Relaxed structures from a DFT study of interstitial H at the Si core of the basal 30° Shockley partial in SiC (P63mc)

They can include metastable forms and reference structures, such as a clean host or a free molecule. Learned potentials proposed many of the starting structures, and made any amorphous part.

The defect in the perfect supercell (C448HSi448, charge +1), relaxed in r2SCAN:
897
Lattice="18.6574 -20.1532 -1.5388 18.6574 20.1532 1.5388 0 0 12.3107" pbc="T T T"
Si 17.76 -17.618 -0.015
C 17.768 -15.734 -0.002
Si 15.988 -15.109 -0.001
Si 21.325 -15.11 -0.003
C 15.992 -13.225 0
C 21.323 -13.225 -0.001
Si 14.213 -12.593 0
Si 19.546 -12.592 -0.001
Si 24.877 -12.595 0
C 14.215 -10.701 0
C 19.546 -10.7 0
C 24.876 -10.701 0
Si 10.662 -10.078 0
Si 15.992 -10.075 0
Si 21.323 -10.075 0
Si 26.654 -10.077 0
C 10.662 -8.189 0
C 15.992 -8.188 0
C 21.323 -8.188 0
C 26.654 -8.189 0
Si 7.109 -7.561 0
Si 12.439 -7.558 0
Si 17.769 -7.556 0
Si 23.1 -7.557 0
Si 28.43 -7.559 0
C 7.108 -5.665 0
C 12.438 -5.663 0
C 17.769 -5.663 0
C 23.1 -5.663 0
C 28.431 -5.663 0
Si 5.334 -5.044 -0.001
Si 10.662 -5.04 0
Si 15.992 -5.039 0
Si 21.323 -5.039 0
Si 26.653 -5.04 0
Si 31.983 -5.042 0
C 5.332 -3.153 -0.001
C 10.661 -3.151 0
C 15.992 -3.151 0
C 21.323 -3.151 0
C 26.654 -3.151 0
C 31.986 -3.151 0
Si 3.559 -2.524 -0.003
Si 8.886 -2.521 0
Si 14.215 -2.52 0
Si 19.546 -2.519 0
Si 24.876 -2.52 0
Si 30.206 -2.521 0
C 3.558 -0.627 -0.003
C 8.882 -0.626 0.001
C 14.214 -0.625 0
C 19.546 -0.625 0
C 24.877 -0.625 0
C 30.208 -0.625 0
C 35.539 -0.625 -0.002
Si 10.661 -0.001 0
Si 15.992 -0.002 0
Si 21.323 -0.002 0
Si 26.653 -0.001 0
Si 18.647 -20.099 1.407
C 18.662 -18.252 1.531
Si 20.441 -17.62 1.529
C 15.104 -15.738 1.538
C 20.435 -15.736 1.537
Si 18.657 -15.109 1.538
C 13.327 -13.227 1.539
C 18.657 -13.226 1.539
C 23.987 -13.228 1.539
Si 16.88 -12.593 1.539
Si 22.212 -12.593 1.538
C 11.55 -10.701 1.539
C 16.881 -10.7 1.539
C 22.211 -10.701 1.539
Si 13.326 -10.076 1.539
Si 18.657 -10.075 1.539
Si 23.989 -10.076 1.539
C 7.997 -8.19 1.539
C 13.327 -8.189 1.539
C 18.657 -8.188 1.539
C 23.988 -8.189 1.539
C 29.319 -8.189 1.539
Si 9.774 -7.559 1.539
Si 15.104 -7.557 1.539
Si 20.434 -7.556 1.539
Si 25.765 -7.558 1.539
C 9.773 -5.664 1.539
C 15.103 -5.663 1.539
C 20.434 -5.663 1.539
C 25.765 -5.663 1.539
C 31.097 -5.663 1.539
Si 7.998 -5.041 1.538
Si 13.327 -5.039 1.539
Si 18.657 -5.039 1.539
Si 23.988 -5.039 1.539
Si 29.318 -5.04 1.539
C 7.996 -3.151 1.539
C 13.326 -3.151 1.539
C 18.657 -3.151 1.539
C 23.989 -3.151 1.539
C 29.32 -3.151 1.539
Si 6.222 -2.523 1.537
Si 11.55 -2.52 1.539
Si 16.88 -2.519 1.539
Si 22.211 -2.52 1.539
Si 27.541 -2.52 1.539
Si 32.871 -2.522 1.539
C 0.903 -0.631 1.509
C 6.212 -0.626 1.541
C 11.548 -0.625 1.539
C 16.88 -0.625 1.539
C 22.212 -0.625 1.539
C 27.543 -0.625 1.539
C 32.873 -0.625 1.539
Si 2.677 0.005 1.524
Si 7.996 -0.001 1.54
Si 13.327 -0.001 1.539
Si 18.657 -0.002 1.539
Si 23.988 -0.002 1.539
Si 29.318 -0.001 1.539
Si 34.639 0.004 1.528
C 2.666 1.889 1.535
C 7.993 1.887 1.539
C 13.325 1.887 1.539
C 18.657 1.887 1.539
C 23.988 1.887 1.539
C 29.319 1.887 1.539
C 34.649 1.89 1.537
Si 4.446 2.523 1.535
Si 9.773 2.519 1.539
Si 15.103 2.518 1.539
Si 20.434 2.517 1.539
Si 25.764 2.518 1.539
Si 31.093 2.52 1.538
C 4.442 4.414 1.538
C 9.771 4.413 1.539
C 15.103 4.413 1.539
C 20.434 4.412 1.539
C 25.765 4.413 1.539
C 31.096 4.414 1.539
Si 7.997 5.038 1.538
Si 13.326 5.036 1.539
Si 18.657 5.035 1.539
Si 23.988 5.036 1.539
Si 29.317 5.038 1.539
C 7.995 6.926 1.539
C 13.326 6.925 1.539
C 18.657 6.925 1.539
C 23.988 6.925 1.539
C 29.319 6.926 1.539
Si 11.55 7.556 1.539
Si 16.88 7.554 1.539
Si 22.211 7.554 1.539
Si 27.541 7.556 1.539
C 22.212 9.45 1.539
C 11.55 9.451 1.539
C 16.881 9.45 1.539
C 27.542 9.451 1.539
Si 13.326 10.074 1.539
Si 18.658 10.071 1.539
Si 23.989 10.072 1.539
C 13.327 11.964 1.539
C 18.658 11.962 1.539
C 23.989 11.962 1.538
Si 15.103 12.592 1.539
Si 20.435 12.589 1.538
C 15.104 14.489 1.539
C 20.435 14.487 1.538
Si 18.658 15.106 1.538
C 18.658 16.999 1.538
Si 16.88 17.63 1.536
Si 17.763 -17.629 3.079
C 17.771 -15.742 3.077
Si 15.99 -15.112 3.078
Si 21.324 -15.109 3.077
C 15.993 -13.227 3.078
C 21.322 -13.225 3.077
Si 14.214 -12.594 3.078
Si 19.546 -12.592 3.077
Si 24.877 -12.595 3.077
C 14.216 -10.701 3.078
C 19.546 -10.7 3.077
C 24.876 -10.702 3.077
Si 10.661 -10.078 3.078
Si 15.992 -10.075 3.077
Si 21.323 -10.075 3.077
Si 26.654 -10.077 3.077
C 10.662 -8.189 3.078
C 15.992 -8.188 3.078
C 21.323 -8.188 3.078
C 26.654 -8.189 3.078
Si 7.109 -7.561 3.077
Si 12.439 -7.558 3.078
Si 17.769 -7.556 3.078
Si 23.1 -7.557 3.077
Si 28.43 -7.559 3.078
C 7.108 -5.664 3.077
C 12.438 -5.663 3.078
C 17.769 -5.663 3.078
C 23.1 -5.663 3.077
C 28.431 -5.663 3.078
Si 5.334 -5.045 3.076
Si 10.662 -5.04 3.078
Si 15.992 -5.039 3.078
Si 21.323 -5.039 3.078
Si 26.653 -5.04 3.078
Si 31.983 -5.042 3.078
C 5.331 -3.152 3.077
C 10.66 -3.151 3.078
C 15.992 -3.151 3.078
C 21.323 -3.151 3.078
C 26.654 -3.151 3.078
C 31.987 -3.151 3.078
Si 3.558 -2.53 3.073
Si 8.886 -2.521 3.077
Si 14.215 -2.52 3.078
Si 19.546 -2.519 3.077
Si 24.876 -2.52 3.078
Si 30.206 -2.52 3.078
C 3.531 -0.628 3.082
C 8.881 -0.626 3.078
C 14.214 -0.625 3.078
C 19.546 -0.625 3.077
C 24.877 -0.625 3.078
C 30.21 -0.625 3.078
C 35.553 -0.618 3.071
Si 5.33 0 3.079
Si 10.661 -0.002 3.078
Si 15.992 -0.002 3.078
Si 21.323 -0.002 3.078
Si 26.653 -0.001 3.078
Si 31.982 0.001 3.077
C 5.325 1.886 3.077
C 10.659 1.887 3.078
C 15.991 1.887 3.077
C 21.323 1.887 3.077
C 26.654 1.887 3.078
C 31.985 1.888 3.078
Si 7.109 2.519 3.077
Si 12.438 2.518 3.078
Si 17.769 2.518 3.078
Si 23.099 2.518 3.078
Si 28.429 2.519 3.078
Si 33.756 2.525 3.075
C 7.105 4.412 3.077
C 12.437 4.413 3.078
C 17.768 4.412 3.078
C 23.1 4.412 3.078
C 28.431 4.413 3.078
Si 5.332 5.039 3.076
Si 10.661 5.037 3.078
Si 15.992 5.036 3.078
Si 21.322 5.035 3.078
Si 26.653 5.037 3.078
Si 31.982 5.04 3.078
C 10.661 6.925 3.078
C 15.992 6.925 3.078
C 21.323 6.924 3.078
C 26.654 6.925 3.078
Si 8.885 7.557 3.078
Si 14.215 7.555 3.078
Si 19.546 7.554 3.077
Si 24.877 7.555 3.077
Si 30.206 7.558 3.078
C 19.546 9.45 3.078
C 8.884 9.451 3.078
C 14.215 9.451 3.078
C 24.877 9.45 3.077
Si 10.661 10.075 3.078
Si 15.992 10.072 3.078
Si 21.324 10.071 3.077
Si 26.654 10.074 3.078
C 15.992 11.963 3.078
C 21.324 11.961 3.077
Si 12.438 12.594 3.078
Si 17.769 12.588 3.077
Si 23.101 12.59 3.077
C 17.769 14.486 3.076
C 23.101 14.488 3.077
Si 15.991 15.108 3.077
Si 21.326 15.105 3.076
C 15.995 17.002 3.077
C 21.325 17 3.076
Si 19.551 17.619 3.071
C 18.661 -18.256 4.624
Si 20.439 -17.622 4.625
C 15.104 -15.738 4.617
C 20.435 -15.737 4.617
Si 18.658 -15.11 4.617
C 13.327 -13.227 4.616
C 18.657 -13.226 4.616
C 23.987 -13.228 4.616
Si 16.88 -12.593 4.617
Si 22.212 -12.593 4.616
C 11.55 -10.701 4.616
C 16.881 -10.7 4.616
C 22.211 -10.701 4.616
Si 13.326 -10.076 4.616
Si 18.657 -10.075 4.616
Si 23.989 -10.076 4.616
C 7.996 -8.19 4.616
C 13.327 -8.189 4.616
C 18.657 -8.188 4.616
C 23.988 -8.189 4.616
C 29.319 -8.189 4.616
Si 9.774 -7.559 4.616
Si 15.104 -7.557 4.616
Si 20.434 -7.556 4.616
Si 25.765 -7.558 4.616
C 9.773 -5.664 4.616
C 15.103 -5.663 4.616
C 20.434 -5.663 4.616
C 25.765 -5.663 4.616
C 31.097 -5.663 4.617
Si 7.998 -5.042 4.616
Si 13.327 -5.039 4.616
Si 18.657 -5.039 4.616
Si 23.988 -5.039 4.616
Si 29.318 -5.04 4.617
C 7.995 -3.151 4.616
C 13.326 -3.151 4.616
C 18.657 -3.151 4.616
C 23.989 -3.151 4.616
C 29.32 -3.151 4.617
Si 6.221 -2.523 4.616
Si 11.55 -2.52 4.616
Si 16.881 -2.519 4.616
Si 22.211 -2.52 4.616
Si 27.541 -2.52 4.617
Si 32.872 -2.521 4.617
C 0.848 -0.671 4.628
C 6.213 -0.627 4.616
C 11.548 -0.625 4.616
C 16.88 -0.625 4.616
C 22.212 -0.625 4.616
C 27.543 -0.625 4.616
C 32.88 -0.625 4.616
Si 2.683 0.023 4.612
Si 7.996 -0.001 4.616
Si 13.327 -0.002 4.616
Si 18.657 -0.002 4.616
Si 23.988 -0.002 4.616
Si 29.318 -0.001 4.617
Si 34.642 0.012 4.618
C 2.65 1.887 4.615
C 7.993 1.886 4.616
C 13.325 1.887 4.616
C 18.657 1.887 4.616
C 23.988 1.887 4.616
C 29.32 1.887 4.616
C 34.651 1.891 4.616
Si 4.446 2.521 4.616
Si 9.773 2.519 4.616
Si 15.103 2.518 4.616
Si 20.434 2.518 4.616
Si 25.764 2.518 4.616
Si 31.093 2.521 4.617
C 4.438 4.412 4.616
C 9.771 4.413 4.616
C 15.103 4.413 4.616
C 20.434 4.412 4.616
C 25.765 4.413 4.616
C 31.096 4.414 4.616
Si 7.996 5.038 4.616
Si 13.326 5.036 4.616
Si 18.657 5.035 4.616
Si 23.988 5.036 4.616
Si 29.317 5.038 4.617
C 7.995 6.925 4.616
C 13.326 6.925 4.616
C 18.657 6.925 4.616
C 23.988 6.925 4.616
C 29.319 6.926 4.617
Si 11.55 7.556 4.616
Si 16.88 7.554 4.616
Si 22.211 7.554 4.616
Si 27.541 7.556 4.616
C 22.212 9.45 4.616
C 11.55 9.451 4.616
C 16.88 9.45 4.617
C 27.542 9.451 4.616
Si 13.327 10.074 4.616
Si 18.657 10.07 4.616
Si 23.989 10.071 4.616
C 13.327 11.964 4.617
C 18.658 11.962 4.616
C 23.989 11.961 4.616
Si 15.103 12.592 4.617
Si 20.436 12.586 4.615
C 15.105 14.49 4.617
C 20.437 14.485 4.616
Si 18.658 15.097 4.613
C 18.664 16.996 4.615
Si 16.881 17.623 4.611
Si 18.65 -20.111 4.735
C 3.528 -0.628 6.147
H 18.402 19.386 6.104
Si 17.761 -17.62 6.168
C 17.768 -15.735 6.156
Si 15.989 -15.11 6.156
Si 21.325 -15.11 6.157
C 15.992 -13.225 6.155
C 21.323 -13.226 6.155
Si 14.214 -12.594 6.155
Si 19.546 -12.592 6.155
Si 24.877 -12.595 6.155
C 14.215 -10.701 6.155
C 19.546 -10.7 6.155
C 24.876 -10.701 6.155
Si 10.661 -10.078 6.155
Si 15.992 -10.075 6.155
Si 21.323 -10.075 6.155
Si 26.654 -10.077 6.155
C 10.661 -8.189 6.155
C 15.992 -8.188 6.155
C 21.323 -8.188 6.155
C 26.654 -8.189 6.155
Si 7.109 -7.561 6.155
Si 12.439 -7.558 6.155
Si 17.769 -7.556 6.155
Si 23.1 -7.557 6.155
Si 28.43 -7.559 6.155
C 7.108 -5.664 6.155
C 12.438 -5.663 6.155
C 17.769 -5.663 6.155
C 23.1 -5.663 6.155
C 28.431 -5.663 6.155
Si 5.334 -5.045 6.156
Si 10.662 -5.04 6.155
Si 15.992 -5.039 6.155
Si 21.323 -5.039 6.155
Si 26.653 -5.04 6.155
Si 31.983 -5.042 6.155
C 5.331 -3.152 6.156
C 10.66 -3.151 6.155
C 15.992 -3.151 6.155
C 21.323 -3.151 6.155
C 26.654 -3.151 6.155
C 31.987 -3.151 6.155
Si 3.558 -2.53 6.159
Si 8.885 -2.521 6.155
Si 14.215 -2.52 6.155
Si 19.546 -2.519 6.155
Si 24.876 -2.52 6.155
Si 30.206 -2.52 6.155
C 8.881 -0.626 6.154
C 14.214 -0.625 6.155
C 19.546 -0.625 6.155
C 24.877 -0.625 6.155
C 30.21 -0.625 6.155
C 35.552 -0.62 6.161
Si 5.328 0 6.151
Si 10.661 -0.002 6.155
Si 15.992 -0.002 6.155
Si 21.323 -0.002 6.155
Si 26.653 -0.001 6.155
Si 31.982 0.001 6.156
C 5.325 1.886 6.154
C 10.659 1.887 6.155
C 15.991 1.887 6.155
C 21.323 1.887 6.155
C 26.654 1.887 6.155
C 31.985 1.888 6.155
Si 7.108 2.519 6.155
Si 12.438 2.518 6.155
Si 17.769 2.518 6.155
Si 23.099 2.518 6.155
Si 28.429 2.519 6.155
Si 33.757 2.524 6.158
C 7.105 4.412 6.155
C 12.437 4.413 6.155
C 17.768 4.412 6.155
C 23.1 4.412 6.155
C 28.431 4.413 6.155
Si 5.332 5.039 6.156
Si 10.661 5.037 6.155
Si 15.992 5.036 6.155
Si 21.322 5.035 6.155
Si 26.653 5.037 6.155
Si 31.982 5.04 6.155
C 10.661 6.925 6.155
C 15.992 6.925 6.155
C 21.323 6.924 6.155
C 26.654 6.925 6.155
Si 8.885 7.557 6.155
Si 14.215 7.555 6.155
Si 19.546 7.554 6.155
Si 24.877 7.555 6.155
Si 30.206 7.558 6.155
C 19.546 9.45 6.155
C 8.884 9.451 6.155
C 14.215 9.451 6.155
C 24.877 9.45 6.155
Si 10.662 10.075 6.155
Si 15.992 10.072 6.155
Si 21.324 10.07 6.155
Si 26.654 10.074 6.155
C 15.992 11.963 6.155
C 21.324 11.961 6.155
Si 12.438 12.594 6.155
Si 17.769 12.588 6.155
Si 23.103 12.587 6.155
C 17.771 14.487 6.156
C 23.105 14.483 6.155
Si 15.993 15.11 6.155
Si 21.331 15.09 6.155
C 15.998 17.007 6.155
C 21.339 16.985 6.155
Si 19.572 17.546 6.16
Si 18.653 -20.151 7.715
C 18.657 -18.264 7.697
Si 20.435 -17.629 7.697
C 15.103 -15.738 7.694
C 20.434 -15.738 7.694
Si 18.658 -15.109 7.696
C 13.327 -13.226 7.694
C 18.657 -13.225 7.694
C 23.988 -13.227 7.694
Si 16.88 -12.592 7.694
Si 22.212 -12.593 7.694
C 11.55 -10.701 7.694
C 16.881 -10.7 7.694
C 22.211 -10.7 7.694
Si 13.326 -10.076 7.694
Si 18.657 -10.075 7.694
Si 23.989 -10.076 7.694
C 7.997 -8.19 7.694
C 13.327 -8.189 7.694
C 18.658 -8.188 7.694
C 23.988 -8.189 7.694
C 29.319 -8.189 7.694
Si 9.774 -7.559 7.694
Si 15.104 -7.557 7.694
Si 20.434 -7.556 7.694
Si 25.765 -7.558 7.694
C 9.773 -5.664 7.694
C 15.103 -5.663 7.694
C 20.434 -5.663 7.694
C 25.765 -5.663 7.694
C 31.097 -5.663 7.694
Si 7.998 -5.041 7.694
Si 13.327 -5.039 7.694
Si 18.657 -5.039 7.694
Si 23.988 -5.039 7.694
Si 29.318 -5.04 7.694
C 7.995 -3.151 7.694
C 13.326 -3.151 7.694
C 18.657 -3.151 7.694
C 23.989 -3.151 7.694
C 29.32 -3.151 7.694
Si 6.221 -2.523 7.695
Si 11.55 -2.52 7.694
Si 16.88 -2.519 7.694
Si 22.211 -2.52 7.694
Si 27.541 -2.52 7.694
Si 32.871 -2.522 7.695
C 0.901 -0.631 7.725
C 6.211 -0.626 7.69
C 11.548 -0.625 7.694
C 16.88 -0.625 7.694
C 22.212 -0.625 7.694
C 27.543 -0.625 7.694
C 32.873 -0.626 7.694
Si 2.674 0.004 7.706
Si 7.995 -0.001 7.692
Si 13.327 -0.002 7.694
Si 18.657 -0.002 7.694
Si 23.988 -0.002 7.694
Si 29.318 -0.001 7.694
Si 34.641 0.003 7.704
C 2.666 1.888 7.696
C 7.993 1.887 7.693
C 13.325 1.887 7.694
C 18.657 1.887 7.694
C 23.988 1.887 7.694
C 29.319 1.887 7.694
C 34.649 1.889 7.695
Si 4.446 2.522 7.697
Si 9.773 2.519 7.694
Si 15.103 2.518 7.694
Si 20.434 2.518 7.694
Si 25.764 2.518 7.694
Si 31.093 2.52 7.694
C 4.442 4.414 7.694
C 9.771 4.413 7.694
C 15.103 4.413 7.694
C 20.434 4.412 7.694
C 25.765 4.413 7.694
C 31.096 4.414 7.694
Si 7.997 5.038 7.694
Si 13.326 5.036 7.694
Si 18.657 5.035 7.694
Si 23.988 5.036 7.694
Si 29.317 5.038 7.694
C 7.995 6.926 7.694
C 13.326 6.925 7.694
C 18.657 6.925 7.694
C 23.988 6.925 7.694
C 29.319 6.926 7.694
Si 11.55 7.556 7.694
Si 16.88 7.554 7.694
Si 22.211 7.554 7.694
Si 27.541 7.556 7.694
C 22.212 9.45 7.694
C 11.55 9.451 7.694
C 16.88 9.45 7.694
C 27.542 9.451 7.694
Si 13.326 10.074 7.694
Si 18.657 10.07 7.694
Si 23.989 10.071 7.694
C 13.327 11.964 7.694
C 18.658 11.962 7.695
C 23.989 11.961 7.695
Si 15.103 12.592 7.694
Si 20.436 12.586 7.695
C 15.105 14.49 7.694
C 20.437 14.484 7.695
Si 18.658 15.096 7.699
C 18.663 16.993 7.699
Si 16.881 17.624 7.7
Si 17.764 -17.627 9.232
C 17.768 -15.737 9.233
Si 15.99 -15.111 9.233
Si 21.325 -15.111 9.232
C 15.992 -13.225 9.233
C 21.323 -13.226 9.233
Si 14.214 -12.594 9.233
Si 19.547 -12.592 9.233
Si 24.878 -12.594 9.233
C 14.215 -10.701 9.233
C 19.546 -10.7 9.233
C 24.877 -10.701 9.233
Si 10.661 -10.078 9.233
Si 15.992 -10.075 9.233
Si 21.323 -10.075 9.233
Si 26.654 -10.077 9.233
C 10.662 -8.189 9.233
C 15.992 -8.188 9.233
C 21.323 -8.188 9.233
C 26.654 -8.189 9.233
Si 7.109 -7.561 9.233
Si 12.439 -7.558 9.233
Si 17.769 -7.556 9.233
Si 23.1 -7.557 9.233
Si 28.43 -7.559 9.233
C 7.108 -5.665 9.233
C 12.438 -5.663 9.233
C 17.769 -5.663 9.233
C 23.1 -5.663 9.233
C 28.431 -5.663 9.233
Si 5.334 -5.044 9.234
Si 10.662 -5.04 9.233
Si 15.992 -5.039 9.233
Si 21.323 -5.039 9.233
Si 26.653 -5.04 9.233
Si 31.983 -5.042 9.233
C 5.332 -3.153 9.233
C 10.661 -3.151 9.233
C 15.992 -3.151 9.233
C 21.323 -3.151 9.233
C 26.654 -3.151 9.233
C 31.986 -3.151 9.233
Si 3.559 -2.524 9.235
Si 8.886 -2.521 9.233
Si 14.215 -2.52 9.233
Si 19.546 -2.519 9.233
Si 24.876 -2.52 9.233
Si 30.206 -2.521 9.233
C 3.558 -0.627 9.234
C 8.881 -0.626 9.231
C 14.214 -0.625 9.233
C 19.546 -0.625 9.233
C 24.877 -0.625 9.233
C 30.208 -0.625 9.233
C 35.538 -0.625 9.235
Si 5.335 0 9.234
Si 10.661 -0.001 9.232
Si 15.992 -0.002 9.233
Si 21.323 -0.002 9.233
Si 26.653 -0.001 9.233
Si 31.98 0 9.234
C 5.331 1.887 9.233
C 10.66 1.887 9.232
C 15.991 1.887 9.233
C 21.323 1.887 9.233
C 26.654 1.887 9.233
C 31.983 1.888 9.233
Si 7.11 2.52 9.233
Si 12.438 2.518 9.233
Si 17.768 2.518 9.233
Si 23.099 2.518 9.233
Si 28.429 2.519 9.233
Si 33.756 2.523 9.235
C 7.107 4.413 9.233
C 12.437 4.413 9.233
C 17.768 4.412 9.233
C 23.1 4.412 9.233
C 28.431 4.413 9.233
Si 5.333 5.04 9.233
Si 10.662 5.037 9.233
Si 15.992 5.036 9.233
Si 21.322 5.035 9.233
Si 26.653 5.037 9.233
Si 31.982 5.04 9.233
C 10.661 6.925 9.233
C 15.992 6.925 9.233
C 21.323 6.924 9.233
C 26.654 6.925 9.233
Si 8.885 7.557 9.233
Si 14.215 7.555 9.233
Si 19.546 7.554 9.233
Si 24.877 7.555 9.233
Si 30.206 7.558 9.233
C 19.546 9.45 9.233
C 24.877 9.45 9.233
C 8.884 9.451 9.233
C 14.215 9.451 9.233
Si 10.661 10.075 9.233
Si 15.992 10.072 9.233
Si 21.323 10.07 9.233
Si 26.654 10.074 9.233
C 15.992 11.963 9.233
C 21.324 11.961 9.234
Si 12.438 12.594 9.233
Si 17.768 12.588 9.234
Si 23.101 12.59 9.233
C 17.769 14.485 9.236
C 23.101 14.487 9.233
Si 15.991 15.108 9.234
Si 21.326 15.105 9.235
C 15.995 17.002 9.234
C 21.325 17 9.235
Si 19.551 17.62 9.242
Si 18.653 -20.15 10.75
C 18.657 -18.264 10.769
Si 20.435 -17.628 10.767
C 15.103 -15.738 10.771
C 20.434 -15.738 10.771
Si 18.658 -15.108 10.769
C 13.327 -13.226 10.772
C 18.657 -13.224 10.771
C 23.988 -13.227 10.771
Si 16.88 -12.592 10.771
Si 22.212 -12.593 10.771
C 11.55 -10.701 10.772
C 16.881 -10.7 10.772
C 22.211 -10.7 10.771
Si 13.326 -10.076 10.772
Si 18.657 -10.075 10.772
Si 23.989 -10.076 10.772
C 7.997 -8.19 10.772
C 13.327 -8.188 10.772
C 18.658 -8.188 10.772
C 23.988 -8.189 10.772
C 29.319 -8.189 10.772
Si 9.774 -7.559 10.772
Si 15.104 -7.557 10.772
Si 20.434 -7.556 10.772
Si 25.765 -7.558 10.772
C 9.773 -5.664 10.772
C 15.103 -5.663 10.772
C 20.434 -5.663 10.772
C 25.766 -5.663 10.772
C 31.096 -5.664 10.772
Si 7.998 -5.042 10.772
Si 13.327 -5.039 10.772
Si 18.657 -5.039 10.772
Si 23.988 -5.039 10.772
Si 29.318 -5.04 10.772
C 7.997 -3.152 10.772
C 13.326 -3.151 10.772
C 18.657 -3.151 10.772
C 23.989 -3.151 10.772
C 29.32 -3.151 10.772
Si 6.223 -2.522 10.771
Si 11.55 -2.52 10.772
Si 16.88 -2.519 10.772
Si 22.211 -2.52 10.772
Si 27.541 -2.52 10.772
Si 32.871 -2.521 10.772
C 0.893 -0.628 10.772
C 6.221 -0.626 10.771
C 11.547 -0.625 10.771
C 16.88 -0.625 10.772
C 22.212 -0.625 10.772
C 27.543 -0.625 10.772
C 32.872 -0.625 10.772
Si 2.67 0 10.771
Si 7.999 -0.001 10.771
Si 13.326 -0.001 10.772
Si 18.657 -0.002 10.772
Si 23.988 -0.002 10.772
Si 29.317 -0.001 10.772
Si 34.643 0.001 10.771
C 2.666 1.887 10.771
C 7.995 1.887 10.771
C 13.325 1.887 10.772
C 18.657 1.887 10.772
C 23.988 1.887 10.772
C 29.319 1.887 10.772
C 34.648 1.889 10.772
Si 4.445 2.522 10.771
Si 9.774 2.519 10.771
Si 15.103 2.518 10.772
Si 20.434 2.517 10.772
Si 25.764 2.518 10.772
Si 31.092 2.52 10.772
C 4.442 4.414 10.771
C 9.772 4.413 10.772
C 15.103 4.413 10.772
C 20.434 4.412 10.772
C 25.765 4.413 10.772
C 31.096 4.414 10.772
Si 7.997 5.038 10.771
Si 13.326 5.036 10.772
Si 18.657 5.035 10.772
Si 23.988 5.035 10.772
Si 29.317 5.038 10.772
C 7.996 6.926 10.771
C 13.326 6.925 10.772
C 18.657 6.925 10.772
C 23.988 6.924 10.772
C 29.319 6.926 10.772
Si 11.55 7.556 10.772
Si 16.88 7.554 10.772
Si 22.211 7.554 10.772
Si 27.541 7.556 10.772
C 22.212 9.45 10.772
C 11.55 9.451 10.772
C 16.88 9.45 10.772
C 27.542 9.451 10.772
Si 13.326 10.074 10.772
Si 18.658 10.071 10.772
Si 23.989 10.072 10.772
C 13.327 11.964 10.772
C 18.658 11.962 10.773
C 23.989 11.962 10.772
Si 15.103 12.592 10.772
Si 20.435 12.589 10.772
C 15.104 14.489 10.772
C 20.435 14.487 10.772
Si 18.658 15.106 10.774
C 18.657 16.999 10.774
Si 16.88 17.63 10.775
Si 5.336 0 12.308
Si 31.98 0 12.309
C 5.331 1.887 12.309
C 10.66 1.887 12.311
C 15.991 1.887 12.31
C 21.323 1.887 12.311
C 26.654 1.887 12.311
C 31.983 1.888 12.311
Si 7.11 2.52 12.31
Si 12.438 2.518 12.311
Si 17.768 2.518 12.311
Si 23.099 2.518 12.311
Si 28.429 2.519 12.311
Si 33.755 2.523 12.308
C 7.107 4.413 12.31
C 12.437 4.413 12.311
C 17.768 4.412 12.311
C 23.1 4.412 12.311
C 28.431 4.413 12.311
Si 5.333 5.04 12.309
Si 10.662 5.037 12.311
Si 15.992 5.036 12.311
Si 21.322 5.035 12.31
Si 26.653 5.037 12.311
Si 31.981 5.04 12.31
C 10.661 6.925 12.311
C 15.992 6.925 12.311
C 21.323 6.924 12.311
C 26.654 6.925 12.311
Si 8.885 7.557 12.31
Si 14.215 7.555 12.311
Si 19.546 7.554 12.311
Si 24.877 7.555 12.31
Si 30.206 7.558 12.311
C 19.546 9.45 12.311
C 8.884 9.451 12.311
C 14.215 9.451 12.311
C 24.877 9.45 12.311
Si 10.661 10.075 12.311
Si 15.992 10.072 12.311
Si 21.323 10.071 12.311
Si 26.654 10.074 12.311
C 15.992 11.963 12.311
C 21.323 11.962 12.311
Si 12.438 12.594 12.311
Si 17.768 12.59 12.311
Si 23.101 12.591 12.311
C 17.769 14.487 12.311
C 23.1 14.488 12.31
Si 15.991 15.109 12.311
Si 21.325 15.108 12.311
C 15.993 17.001 12.311
C 21.324 17.001 12.311
Si 19.549 17.627 12.311
